Relaxed crystal structures

Y2Fe2Br (P63/mmc), relaxed in r2SCAN:
{"group": "P6_3/mmc", "cell": {"a": 3.895, "c": 16.543}, "sites": [["Y", "4e", 0, 0, 0.1114], ["Fe", "4f", "1/3", "2/3", 0.5081], ["Br", "2c", "1/3", "2/3", 0.25]]}

ScFe2 (P63/mmc), relaxed in r2SCAN:
{"group": "P6_3/mmc", "cell": {"a": 4.989, "c": 8.134}, "sites": [["Sc", "4f", "1/3", "2/3", 0.0631], ["Fe", "2a", 0, 0, 0], ["Fe", "6h", 0.8331, 0.6662, 0.25]]}

FePd3 (P63/mmc), relaxed in r2SCAN:
{"group": "P6_3/mmc", "cell": {"a": 5.496, "c": 4.402}, "sites": [["Pd", "6h", 0.831, 0.662, 0.25], ["Fe", "2c", "1/3", "2/3", 0.25]]}

Fe2Ge (Pbcm), relaxed in r2SCAN:
{"group": "Pbcm", "cell": {"a": 4.287, "b": 7.148, "c": 4.965}, "sites": [["Fe", "4c", 0.2278, 0.25, 0], ["Fe", "4d", 0.3119, 0.6056, 0.25], ["Ge", "4d", 0.2053, 0.9341, 0.25]]}

Fe2Ge (Pbcm), relaxed in r2SCAN:
{"group": "Pbcm", "cell": {"a": 4.182, "b": 7.071, "c": 4.896}, "sites": [["Fe", "4c", 0.2294, 0.25, 0], ["Fe", "4d", 0.3005, 0.6007, 0.25], ["Ge", "4d", 0.2123, 0.9306, 0.25]]}

FeH (P63/mmc), relaxed in r2SCAN:
{"group": "P6_3/mmc", "cell": {"a": 2.624, "c": 4.566}, "sites": [["Fe", "2c", "1/3", "2/3", 0.25], ["H", "2a", 0, 0, 0]]}

YFe2 (P63/mmc), relaxed in r2SCAN:
{"group": "P6_3/mmc", "cell": {"a": 5.213, "c": 8.591}, "sites": [["Y", "4f", "1/3", "2/3", 0.063], ["Fe", "2a", 0, 0, 0], ["Fe", "6h", 0.8397, 0.6794, 0.25]]}

FeBe (P63/mmc), relaxed in r2SCAN:
{"group": "P6_3/mmc", "cell": {"a": 4.346, "c": 7.109}, "sites": [["Fe", "4f", "1/3", "2/3", 0.0542], ["Fe", "2a", 0, 0, 0], ["Be", "6h", 0.8285, 0.657, 0.25]]}
